Relaxed point defects in Mo5O2S8 (Cmcm)

Each is one defect in a periodic cell, named by the atoms that it adds and removes. Nearby atoms may have rearranged, and its site needn't be the most stable one. Unless it was free, the lattice is the bulk crystal's, which may come from another functional.

One Mo vacancy (Mo59O24S96, charge -3, atomic moments summing to 0.8 μB), loosely relaxed in r2SCAN+rVV10:
179
Lattice="-15.483 0 0 0 -16.0716 0 -7.7415 -8.0358 12.3538" pbc="T T T"
S -10.788 -17.024 1.523
S -4.674 -17.011 1.523
S -9.226 -14.32 1.525
S -6.241 -14.307 1.519
S -3.093 -14.306 1.515
S -13.973 -11.707 1.536
S -10.749 -11.661 1.521
S -4.715 -11.633 1.51
S -1.538 -11.601 1.518
S -12.433 -9.025 1.52
S -9.225 -8.965 1.518
S -3.049 -8.964 1.517
S -6.231 -8.943 1.518
S -13.96 -6.333 1.514
S -10.769 -6.335 1.518
S -4.685 -6.284 1.519
S -1.487 -6.301 1.52
S -12.411 -3.676 1.521
S -9.232 -3.611 1.523
S -6.222 -3.596 1.525
S -3.008 -3.606 1.523
S -13.976 -1.026 1.54
S -1.431 -16.956 1.551
S -12.405 -14.341 1.553
O -7.729 -17 1.905
O -15.692 -14.198 1.894
O -7.725 -11.631 1.899
O -15.472 -8.987 1.902
O -7.728 -6.284 1.902
O -15.45 -3.677 1.907
Mo -15.399 -18.054 3.088
Mo -12.369 -17.945 3.087
Mo -9.173 -17.856 3.087
Mo -3.059 -17.875 3.087
Mo -6.286 -17.844 3.087
Mo -7.727 -15.315 3.087
Mo -10.825 -15.219 3.087
Mo -4.663 -15.204 3.087
Mo -16.942 -15.064 3.088
Mo -15.56 -12.656 3.088
Mo -12.331 -12.585 3.087
Mo -9.159 -12.492 3.087
Mo -6.294 -12.48 3.087
Mo -3.135 -12.5 3.088
Mo -7.725 -9.956 3.087
Mo -14.036 -9.857 3.088
Mo -10.809 -9.862 3.087
Mo -16.932 -9.798 3.087
Mo -4.65 -9.839 3.087
Mo -15.467 -7.312 3.088
Mo -12.374 -7.22 3.087
Mo -3.091 -7.17 3.087
Mo -9.162 -7.149 3.087
Mo -6.287 -7.124 3.087
Mo -7.727 -4.603 3.087
Mo -16.901 -4.485 3.087
Mo -14.017 -4.527 3.087
Mo -10.814 -4.542 3.088
Mo -4.622 -4.486 3.087
O -7.729 -16.999 4.27
O -15.692 -14.197 4.281
O -7.725 -11.63 4.275
O -15.472 -8.987 4.273
O -7.728 -6.283 4.272
O -15.45 -3.677 4.268
S -13.976 -17.097 4.634
S -16.914 -16.956 4.623
S -12.406 -14.342 4.621
S -9.226 -14.32 4.65
S -13.973 -11.706 4.639
S -6.222 -3.596 4.649
S -10.788 -17.025 4.651
S -4.674 -17.011 4.651
S -6.242 -14.307 4.656
S -3.093 -14.306 4.659
S -10.75 -11.662 4.652
S -17.021 -11.6 4.656
S -4.715 -11.632 4.665
S -12.433 -9.024 4.654
S -9.225 -8.965 4.656
S -3.049 -8.964 4.656
S -6.232 -8.943 4.655
S -16.97 -6.301 4.655
S -13.96 -6.333 4.661
S -10.77 -6.336 4.656
S -4.686 -6.284 4.655
S -12.411 -3.675 4.653
S -9.232 -3.611 4.652
S -3.009 -3.606 4.652
S -20.174 -20.455 7.698
S -16.98 -20.474 7.697
S -13.973 -20.472 7.69
S -10.773 -20.454 7.693
S -18.516 -17.775 7.692
S -12.435 -17.774 7.681
S -9.235 -17.794 7.693
S -6.23 -17.796 7.696
S -20.175 -15.095 7.694
S -16.979 -15.114 7.689
S -13.97 -15.115 7.682
S -10.776 -15.094 7.682
S -18.519 -12.414 7.695
S -12.43 -12.418 7.685
S -9.235 -12.435 7.695
S -6.23 -12.434 7.7
S -16.98 -9.756 7.698
S -13.971 -9.758 7.694
S -20.176 -9.737 7.702
S -10.773 -9.738 7.695
S -18.519 -7.06 7.701
S -12.431 -7.06 7.695
S -9.233 -7.078 7.701
S -6.229 -7.079 7.705
O -7.731 -20.471 8.084
O -15.476 -17.79 8.077
O -7.732 -15.112 8.079
O -15.475 -12.431 8.077
O -7.732 -9.752 8.084
O -15.476 -7.076 8.081
Mo -18.571 -19.576 9.265
Mo -12.38 -19.575 9.257
Mo -9.173 -19.616 9.264
Mo -6.291 -19.617 9.267
Mo -15.475 -19.471 9.259
Mo -20.12 -16.898 9.263
Mo -16.915 -16.937 9.259
Mo -14.034 -16.937 9.254
Mo -10.83 -16.897 9.257
Mo -7.733 -16.793 9.262
Mo -9.175 -14.26 9.26
Mo -6.293 -14.259 9.264
Mo -18.57 -14.218 9.262
Mo -12.378 -14.219 9.254
Mo -15.473 -14.115 9.255
Mo -16.914 -11.581 9.263
Mo -14.032 -11.582 9.26
Mo -20.121 -11.539 9.27
Mo -10.83 -11.541 9.262
Mo -7.733 -11.435 9.267
Mo -18.572 -8.861 9.27
Mo -12.378 -8.862 9.264
Mo -9.173 -8.901 9.268
Mo -6.292 -8.902 9.273
Mo -15.474 -8.758 9.264
Mo -20.12 -6.183 9.273
Mo -16.917 -6.224 9.267
Mo -14.035 -6.223 9.262
Mo -10.829 -6.183 9.265
Mo -7.732 -6.079 9.271
O -7.733 -20.466 10.449
O -15.473 -17.788 10.442
O -7.735 -15.111 10.445
O -15.473 -12.435 10.443
O -7.735 -9.754 10.449
O -15.474 -7.076 10.447
S -20.172 -20.453 10.842
S -16.977 -20.47 10.833
S -13.972 -20.47 10.827
S -10.778 -20.45 10.832
S -21.713 -17.793 10.832
S -18.514 -17.773 10.832
S -12.434 -17.773 10.825
S -9.238 -17.791 10.829
S -20.173 -15.096 10.832
S -16.974 -15.114 10.826
S -13.971 -15.115 10.822
S -10.777 -15.096 10.827
S -21.715 -12.436 10.836
S -18.514 -12.418 10.834
S -12.433 -12.42 10.829
S -9.238 -12.438 10.83
S -16.977 -9.758 10.834
S -13.971 -9.76 10.83
S -20.177 -9.738 10.846
S -10.775 -9.739 10.835
S -21.712 -7.079 10.844
S -18.517 -7.058 10.844
S -12.434 -7.06 10.833
S -9.237 -7.078 10.838
